Relaxed surfaces of WS4CsK (Pnma)

Miller indices refer to the conventional cell with roughly a = 9.6 Å, b = 7.0 Å, c = 12.2 Å. A slab's termination, or an adsorbate's site, needn't be the most stable one. Unless it was free, the lattice is the bulk crystal's, which may come from another functional.

A (001) slab (4 Cs, 4 K, 16 S and 4 W atoms), relaxed in r2SCAN+rVV10:
28
Lattice="6.9553 0 0 0 9.5672 0 0 0 26.5969" pbc="T T F"
S 0.025 1.796 8.201
S 3.452 1.796 8.201
K 1.739 4.444 8.284
S 5.217 4.834 9.036
S 1.739 7.488 9.076
Cs 5.217 8.32 9.085
W 5.217 2.636 9.172
W 1.739 6.944 11.207
S 5.217 1.977 11.277
Cs 1.739 1.319 11.366
S 1.739 4.775 11.498
S 3.505 7.804 12.168
S 6.928 7.804 12.168
K 5.217 5.004 12.348
K 5.217 0.22 14.249
S 3.505 3.021 14.429
S 6.928 3.021 14.429
S 1.739 9.558 15.098
Cs 1.739 6.103 15.231
S 5.217 6.76 15.32
W 1.739 2.161 15.389
W 5.217 7.42 17.425
S 1.739 2.704 17.521
Cs 5.217 3.537 17.512
S 5.217 0.051 17.561
K 1.739 9.227 18.313
S 0.025 6.58 18.396
S 3.452 6.58 18.396

A (010) slab (8 Cs, 8 K, 32 S and 8 W atoms), relaxed in r2SCAN+rVV10:
56
Lattice="9.5672 0 0 0 12.1471 0 0 0 30.3359" pbc="T T F"
S 7.777 1.875 8.097
S 2.994 4.199 8.097
Cs 1.424 1.389 9.744
Cs 6.207 4.684 9.744
S 2.925 7.336 9.802
S 7.709 10.885 9.802
W 7.077 0.848 9.868
W 2.294 5.225 9.868
S 4.893 1.028 10.037
S 0.109 5.046 10.037
K 9.467 8.203 10.273
K 4.683 10.018 10.273
S 6.57 7.844 11.549
S 1.787 10.376 11.549
S 7.977 1.822 11.631
S 3.193 4.251 11.631
K 5.138 2.079 13.309
K 0.354 3.995 13.309
S 2.053 1.228 13.426
S 6.837 4.845 13.426
W 7.363 6.965 13.402
Cs 3.418 7.303 13.392
Cs 8.202 10.918 13.392
W 2.58 11.255 13.402
S 9.534 7.256 13.489
S 4.751 10.965 13.489
S 6.453 7.953 15.125
S 1.669 10.268 15.125
S 7.898 1.879 15.211
S 3.114 4.194 15.211
S 4.817 1.182 16.847
S 0.033 4.891 16.847
W 6.988 0.892 16.934
Cs 1.366 1.229 16.944
Cs 6.149 4.844 16.944
W 2.204 5.182 16.934
S 2.731 7.302 16.91
S 7.514 10.919 16.91
K 9.213 8.152 17.027
K 4.429 10.069 17.027
S 6.374 7.896 18.704
S 1.591 10.325 18.704
S 7.78 1.771 18.787
S 2.997 4.303 18.787
K 4.884 2.13 20.063
K 0.1 3.944 20.063
S 9.458 7.101 20.299
S 4.675 11.119 20.299
S 1.858 1.262 20.534
S 6.642 4.811 20.534
W 7.274 6.922 20.468
W 2.49 11.299 20.468
Cs 3.36 7.463 20.592
Cs 8.144 10.758 20.592
S 6.574 7.948 22.239
S 1.79 10.273 22.239

A (210) slab (12 Cs, 12 K, 48 S and 12 W atoms), relaxed in r2SCAN+rVV10:
84
Lattice="12.1471 0 0 0 16.8831 0 0 0 29.2902" pbc="T T F"
S 9.921 1.383 8.135
S 8.3 9.824 8.135
S 0.968 2.646 9.201
S 5.106 11.087 9.201
W 11.001 2.474 9.69
K 8.017 7.119 9.698
W 7.219 10.916 9.69
K 10.204 15.56 9.698
S 10.113 4.476 9.922
S 4.788 6.939 9.897
S 8.108 12.918 9.922
S 1.285 15.38 9.897
Cs 7.168 2.131 10.433
Cs 11.053 10.573 10.433
Cs 1.201 5.871 10.627
Cs 4.872 14.312 10.627
S 4.048 3.66 11.205
S 2.026 12.102 11.205
S 10.775 1.387 11.606
W 5.024 5.583 11.602
S 7.445 9.828 11.606
W 1.049 14.025 11.602
K 1.852 1.187 11.953
S 7.151 5.218 12.03
S 10.311 7.266 12.005
K 4.222 9.629 11.953
S 11.069 13.659 12.03
S 7.91 15.708 12.005
S 4.81 0.109 13.199
S 1.263 8.551 13.199
K 10.027 4.222 13.316
K 8.193 12.664 13.316
S 4.113 6.511 13.355
S 1.961 14.953 13.355
W 11.301 8.233 13.706
W 6.92 16.675 13.706
S 1.091 4.134 13.775
S 4.982 12.575 13.775
S 7.874 1.734 14.018
S 10.346 10.176 14.018
Cs 7.363 7.826 14.47
Cs 10.858 16.268 14.47
Cs 4.784 3.326 14.821
Cs 1.289 11.768 14.821
S 1.801 0.977 15.273
S 4.273 9.418 15.273
S 11.056 7.018 15.515
S 7.165 15.46 15.515
W 0.846 2.919 15.585
W 5.228 11.361 15.585
S 8.035 4.641 15.935
S 10.186 13.083 15.935
K 2.12 6.93 15.974
K 3.954 15.372 15.974
S 10.884 2.601 16.091
S 7.337 11.043 16.091
K 7.925 1.524 17.337
S 1.836 3.886 17.285
S 4.996 5.935 17.26
K 10.295 9.965 17.337
S 4.238 12.327 17.285
S 1.078 14.376 17.26
S 4.702 1.324 17.684
W 7.123 5.569 17.688
S 1.372 9.766 17.684
W 11.098 14.011 17.688
S 8.099 7.492 18.085
S 10.121 15.934 18.085
Cs 10.946 5.282 18.664
Cs 7.275 13.723 18.664
Cs 1.094 0.58 18.857
Cs 4.979 9.021 18.857
S 7.359 4.214 19.393
S 2.034 6.676 19.368
S 10.862 12.655 19.393
S 4.04 15.118 19.368
W 4.928 0.236 19.6
K 4.13 4.034 19.592
W 1.146 8.678 19.6
K 1.943 12.475 19.592
S 7.041 0.065 20.089
S 11.179 8.507 20.089
S 3.847 1.328 21.155
S 2.226 9.77 21.155

A (111) slab (12 Cs, 12 K, 48 S and 12 W atoms), relaxed in r2SCAN+rVV10:
84
Lattice="11.8283 0 0 4.0899 13.3866 0 0 0 31.8244" pbc="T T F"
S 11.833 3.763 8.139
Cs 12.311 7.345 8.174
S 14.537 10.133 8.769
K 3.01 3.394 8.92
S 11.052 10.915 9.109
Cs 4.161 13.34 9.136
S 3.704 0.521 9.751
S 3.304 6.313 9.974
S 6.958 10.477 10.001
W 12.931 10.584 10.181
W 11.243 3.798 10.262
K 6.821 0.53 10.459
S 5.679 3.603 10.483
S 9.518 2.507 10.583
S 6.786 6.982 10.575
S 10.764 5.847 10.873
W 5.126 5.661 11.028
W 7.404 12.26 11.158
K 9.344 8.888 11.434
S 13.511 12.34 11.375
S 1.077 3.031 11.485
S 12.671 8.867 11.525
Cs 4.37 9.407 12.149
S 5.652 12.766 12.374
S 9.125 11.965 12.496
K 13.268 5.943 12.996
Cs 8.256 4.873 13.2
S 4.744 5.736 13.189
Cs 4.011 2.22 13.363
K 10.849 1.141 13.507
S 7.614 1.376 13.472
S 10.65 7.704 14.164
S 7.175 8.568 14.184
Cs 11.973 11.052 14.366
S 3.7 11.591 15.043
S 11.051 4.001 15.093
S 2.825 8.144 15.184
W 8.938 8.209 15.438
K 6.96 11.613 15.353
S 1.466 1.215 15.643
W 7.213 1.453 15.627
S 2.686 4.558 15.772
S 5.494 0.17 16.052
W 12.795 3.275 16.198
S 6.714 3.513 16.181
W 3.331 9.906 16.387
K 5.31 6.502 16.471
S 9.445 9.971 16.64
S 8.957 0.728 16.732
S 8.57 6.524 16.782
Cs 12.125 7.063 17.458
S 5.095 9.548 17.641
S 13.448 10.411 17.66
K 9.159 3.588 18.318
S 12.394 3.353 18.353
Cs 4.169 2.509 18.461
S 7.526 12.38 18.635
Cs 15.842 13.242 18.624
K 10.83 12.172 18.828
S 3.144 6.151 19.329
S 6.618 5.349 19.45
Cs 7.9 8.708 19.675
S 7.103 1.697 20.339
S 11.427 9.248 20.299
S 10.587 5.775 20.449
K 2.926 9.227 20.39
W 4.866 5.855 20.667
W 7.144 12.454 20.796
S 13.334 12.268 20.951
S 10.491 2.221 21.241
S 5.483 11.133 21.249
S 2.501 1.125 21.341
K 1.359 4.198 21.365
W 8.765 0.931 21.563
W 11.167 7.531 21.643
S 5.312 7.638 21.823
S 8.966 11.802 21.851
S 4.476 4.208 22.073
Cs 8.109 4.775 22.688
S 13.046 7.201 22.716
K 5.17 1.335 22.904
S 9.561 7.982 23.055
S 8.175 0.966 23.686
Cs 11.787 10.77 23.65

A (011) slab (8 Cs, 8 K, 32 S and 8 W atoms), relaxed in r2SCAN+rVV10:
56
Lattice="9.5672 0 0 0 13.9975 0 0 0 27.4927" pbc="T T F"
K 4.784 0.684 8.553
S 7.731 1.679 8.592
S 7.792 5.211 8.59
K 0 7.683 8.553
S 6.62 8.677 8.592
S 6.559 12.209 8.59
S 1.905 0.05 9.637
S 2.879 7.049 9.637
W 7.052 3.46 9.656
W 7.299 10.459 9.656
S 4.859 3.53 9.819
Cs 1.37 3.599 9.759
S 9.492 10.528 9.819
Cs 3.414 10.597 9.759
Cs 6.076 6.839 11.571
Cs 8.275 13.838 11.571
W 2.619 0.01 11.719
S 7.903 3.435 11.683
S 9.551 6.823 11.745
W 2.164 7.009 11.719
S 6.448 10.434 11.683
S 4.8 13.822 11.745
S 1.956 1.826 12.747
S 3.031 5.275 12.728
S 2.827 8.824 12.747
S 1.753 12.273 12.728
K 5.062 2.708 13.232
K 9.289 9.707 13.232
K 0.278 4.29 14.26
K 4.505 11.289 14.26
S 6.74 5.173 14.746
S 7.611 12.172 14.746
S 7.815 1.724 14.765
S 6.536 8.723 14.765
S 4.768 0.175 15.748
S 0.016 7.174 15.748
S 3.12 3.563 15.81
W 7.403 6.989 15.774
S 1.664 10.562 15.81
W 6.948 13.988 15.774
Cs 1.292 0.16 15.922
Cs 3.491 7.159 15.922
Cs 6.153 3.4 17.733
S 0.075 3.469 17.673
Cs 8.198 10.399 17.733
S 4.709 10.468 17.673
W 2.268 3.539 17.837
W 2.515 10.537 17.837
S 6.689 6.949 17.855
S 7.662 13.947 17.855
S 3.009 1.788 18.903
S 2.947 5.32 18.901
K 0 6.315 18.94
S 1.775 8.787 18.903
S 1.836 12.319 18.901
K 4.784 13.314 18.94

A (012) slab (12 Cs, 12 K, 48 S and 12 W atoms), relaxed in r2SCAN+rVV10:
84
Lattice="9.5672 0 0 0 18.4678 0 0 0 33.2255" pbc="T T F"
K 9.41 13.797 8.416
S 6.536 14.834 8.804
S 2.742 13.096 9.213
S 6.539 18.269 9.768
W 7.264 16.283 10.292
S 9.454 16.262 10.414
Cs 3.35 16.428 10.511
K 4.95 2.278 10.772
S 7.858 3.315 11.111
W 2.023 12.345 11.148
S 9.393 12.172 11.17
Cs 5.889 12.367 11.261
S 2.016 1.389 11.52
S 2.909 10.397 11.535
S 7.919 6.648 12.339
S 6.453 15.734 12.256
W 7.164 4.639 12.712
S 2.712 13.739 12.706
S 4.968 4.634 12.866
Cs 1.48 4.74 12.876
K 0.219 9.169 12.913
Cs 8.333 0.542 13.257
S 4.866 0.452 13.485
W 2.684 0.642 13.477
S 6.744 9.84 13.505
K 9.271 14.51 13.541
S 1.8 17.137 13.823
S 2.983 7.926 13.993
S 7.989 3.923 14.619
S 6.505 13.182 14.672
S 2.004 2.012 15.045
K 4.554 15.763 14.995
W 7.352 11.208 15.101
Cs 3.433 11.266 15.153
S 9.532 11.362 15.25
Cs 6.128 7.131 15.685
S 7.662 16.436 15.73
K 5.095 2.742 15.831
S 0.025 7.151 15.83
W 2.207 7.262 15.929
S 1.744 14.586 16.224
S 3.035 5.276 16.338
S 7.819 1.338 16.888
S 6.528 10.496 17.002
W 6.991 17.82 17.296
K 0.311 3.872 17.394
S 4.808 17.932 17.395
S 2.878 8.647 17.496
Cs 1.344 17.951 17.54
S 4.748 13.72 17.975
Cs 8.217 13.816 18.072
W 2.568 13.874 18.124
S 6.788 4.603 18.181
K 9.338 9.319 18.23
S 3.205 2.691 18.607
S 1.722 11.9 18.553
S 7.766 17.156 19.232
S 6.583 7.945 19.402
W 7.468 5.972 19.748
S 0.082 6.162 19.74
K 4.487 10.572 19.684
S 1.96 15.242 19.72
Cs 3.549 6.072 19.968
Cs 6.264 1.874 20.35
K 5.003 15.913 20.313
S 0.184 1.98 20.359
W 2.38 1.976 20.514
S 7.495 11.343 20.519
S 3.136 18.434 20.887
S 1.67 9.348 20.969
S 6.799 5.225 21.705
S 7.692 14.686 21.69
Cs 1.106 12.715 21.964
S 3.074 3.3 22.115
W 6.806 12.737 22.077
S 4.609 12.91 22.056
K 0.167 4.337 22.454
Cs 8.133 8.654 22.715
S 4.671 8.821 22.812
W 2.48 8.8 22.933
S 1.755 6.813 23.458
S 7.526 11.987 24.013
S 1.752 10.248 24.421
K 4.626 11.285 24.81

A (111) slab (12 Cs, 12 K, 48 S and 12 W atoms), relaxed in r2SCAN+rVV10:
84
Lattice="11.8283 0 0 4.0899 13.3866 0 0 0 31.5648" pbc="T T F"
S 7.577 12.195 8.015
Cs 11.916 0.33 8.127
S 6.351 5.366 8.648
K 10.625 12.16 8.762
S 2.874 6.229 9.016
Cs 7.804 8.509 9.009
S 11.443 9.276 9.697
S 10.61 5.822 9.85
S 6.976 1.665 9.87
W 4.754 5.815 10.053
S 13.447 12.335 10.142
W 7.118 12.393 10.16
S 10.446 2.339 10.44
K 14.573 9.112 10.396
S 2.563 1.092 10.624
S 5.356 11.163 10.579
W 8.79 0.969 10.855
W 11.049 7.58 11.048
K 13.096 4.229 11.204
S 5.368 7.574 11.257
S 4.49 4.129 11.433
S 8.8 11.689 11.38
Cs 7.994 4.726 12.016
S 9.294 8.057 12.266
S 12.754 7.248 12.399
K 5.076 1.264 12.827
S 8.432 0.938 13.015
Cs 0.097 0.18 13.126
Cs 11.759 10.866 13.211
K 6.712 9.745 13.418
S 3.487 10.053 13.364
S 2.445 2.985 14.01
S 10.801 3.851 14.048
Cs 3.81 6.314 14.228
S 7.363 6.854 14.934
S 6.965 12.644 14.959
S 6.488 3.405 15.064
K 10.611 6.886 15.215
W 12.57 3.495 15.292
S 9.224 9.866 15.482
W 3.103 10.121 15.522
S 10.435 13.211 15.601
S 13.221 8.833 15.964
W 8.725 11.924 16.042
S 14.432 12.179 16.083
K 8.956 1.772 16.35
W 6.997 5.163 16.273
S 13.079 5.253 16.501
S 12.204 1.804 16.631
S 4.864 9.401 16.606
Cs 3.928 2.344 17.337
S 8.766 4.807 17.516
S 5.294 5.673 17.555
K 5.116 12.3 18.147
S 8.341 11.992 18.201
Cs 7.641 8.478 18.439
Cs 11.898 11.179 18.354
S 11.135 7.72 18.549
K 2.663 7.394 18.738
S 6.813 1.41 19.166
S 10.273 0.601 19.299
Cs 11.573 3.932 19.549
S 3.249 4.529 20.132
S 14.856 10.355 20.185
S 2.37 1.084 20.308
K 6.471 4.429 20.361
W 8.518 1.078 20.517
W 10.777 7.69 20.709
S 5.176 7.566 20.94
S 6.472 10.882 20.986
S 9.12 6.319 21.125
K 9.084 12.933 21.169
W 4.711 9.652 21.405
S 10.21 9.709 21.423
W 2.984 2.843 21.512
S 8.957 2.836 21.715
S 12.591 6.993 21.695
S 12.214 12.768 21.868
S 4.864 2.429 22.549
Cs 11.763 0.15 22.556
K 13.031 9.885 22.803
S 1.387 3.292 22.916
Cs 7.651 8.328 23.438
S 4.251 9.85 23.55

A (001) slab (8 Cs, 8 K, 32 S and 8 W atoms), relaxed in r2SCAN+rVV10 with the first 30 atoms held:
56
Lattice="6.9553 0 0 0 9.5672 0 0 0 38.744" pbc="T T F"
K 5.217 5.021 12.333
K 5.217 0.237 14.264
S 3.5 3.035 14.386
S 6.933 3.035 14.386
S 1.739 0.036 15.169
Cs 1.739 6.131 15.164
S 5.217 6.738 15.213
W 1.739 2.209 15.363
W 5.217 7.359 17.307
S 1.739 2.829 17.457
Cs 5.217 3.436 17.506
S 5.217 9.531 17.502
S 0.023 6.532 18.284
S 3.455 6.532 18.284
K 1.739 9.33 18.407
K 1.739 4.547 20.337
S 0.023 1.748 20.46
S 3.455 1.748 20.46
S 5.217 4.748 21.242
Cs 5.217 8.22 21.238
S 1.739 7.613 21.287
W 5.217 2.575 21.437
W 1.739 6.992 23.381
S 5.217 1.954 23.531
Cs 1.739 1.348 23.58
S 1.739 4.819 23.575
S 3.5 7.819 24.358
S 6.933 7.819 24.358
K 5.217 5.021 24.48
K 5.217 0.237 26.411
S 0.026 1.821 8.181
S 3.452 1.821 8.181
K 1.739 4.469 8.267
S 5.217 4.86 9.018
S 1.739 7.515 9.052
Cs 5.217 8.343 9.053
W 5.217 2.661 9.152
W 1.739 6.979 11.185
Cs 1.739 1.353 11.349
S 5.217 2 11.256
S 1.739 4.81 11.481
S 3.506 7.841 12.144
S 6.927 7.841 12.144
S 3.506 3.057 26.6
S 6.927 3.057 26.6
S 1.739 0.026 27.263
Cs 1.739 6.136 27.395
S 5.217 6.784 27.488
W 1.739 2.195 27.559
W 5.217 7.445 29.592
S 5.217 0.076 29.726
S 1.739 2.731 29.692
Cs 5.217 3.559 29.691
K 1.739 9.253 30.477
S 0.026 6.605 30.563
S 3.452 6.605 30.563
